Relaxed structures from a DFT study of gaseous TiMe4; name: tetramethyltitanium

They can include metastable forms and fragments. An ion may have rearranged or come apart. Learned potentials proposed many of the starting structures.

The neutral form of TiMe4 (4 C, 12 H and 1 Ti atoms, singlet), relaxed in ωB97X-D3(BJ):
17
pbc="F F F"
Ti -0.005 -0.002 -0.001
C -1.453 0.602 1.335
H -1.276 0.146 2.326
H -1.437 1.701 1.445
H -2.454 0.298 0.981
C 1.644 1.22 0.182
H 1.469 2.18 -0.338
H 1.851 1.429 1.247
H 2.531 0.735 -0.262
C 0.544 -1.946 0.406
H 1.298 -1.97 1.213
H 0.976 -2.419 -0.494
H -0.334 -2.535 0.727
C -0.736 0.123 -1.923
H 0.094 0.249 -2.641
H -1.291 -0.797 -2.184
H -1.42 0.986 -2.019

The cation of TiMe4 (4 C, 12 H and 1 Ti atoms, charge +1, doublet), relaxed in ωB97X-D3(BJ):
17
pbc="F F F"
Ti -0.042 -0.209 0.531
C -1.7 0.408 1.513
H -1.314 0.602 2.538
H -2.223 1.313 1.165
H -2.418 -0.43 1.572
C 1.383 1.363 -0.915
H 1.282 2.457 -0.945
H 1.557 1.137 0.174
H 2.326 1.076 -1.4
C 0.3 -2.2 0.631
H 0.904 -2.293 1.56
H 0.851 -2.691 -0.189
H -0.658 -2.726 0.793
C 0.187 0.681 -1.589
H 0.107 0.971 -2.646
H 0.262 -0.433 -1.631
H -0.804 0.975 -1.163

The anion of TiMe4 (4 C, 12 H and 1 Ti atoms, charge -1, doublet), relaxed in ωB97X-D3(BJ):
17
pbc="F F F"
Ti 0.001 0 0
C -1.577 0.643 1.358
H -1.171 0.581 2.39
H -1.907 1.69 1.202
H -2.484 0.005 1.329
C 1.783 1.234 0.208
H 1.488 2.284 -0.004
H 2.223 1.221 1.226
H 2.595 0.976 -0.503
C 0.655 -2.032 0.428
H 1.052 -2.173 1.455
H 1.422 -2.416 -0.275
H -0.233 -2.691 0.331
C -0.861 0.156 -1.994
H -0.083 -0.168 -2.718
H -1.743 -0.497 -2.155
H -1.159 1.186 -2.279
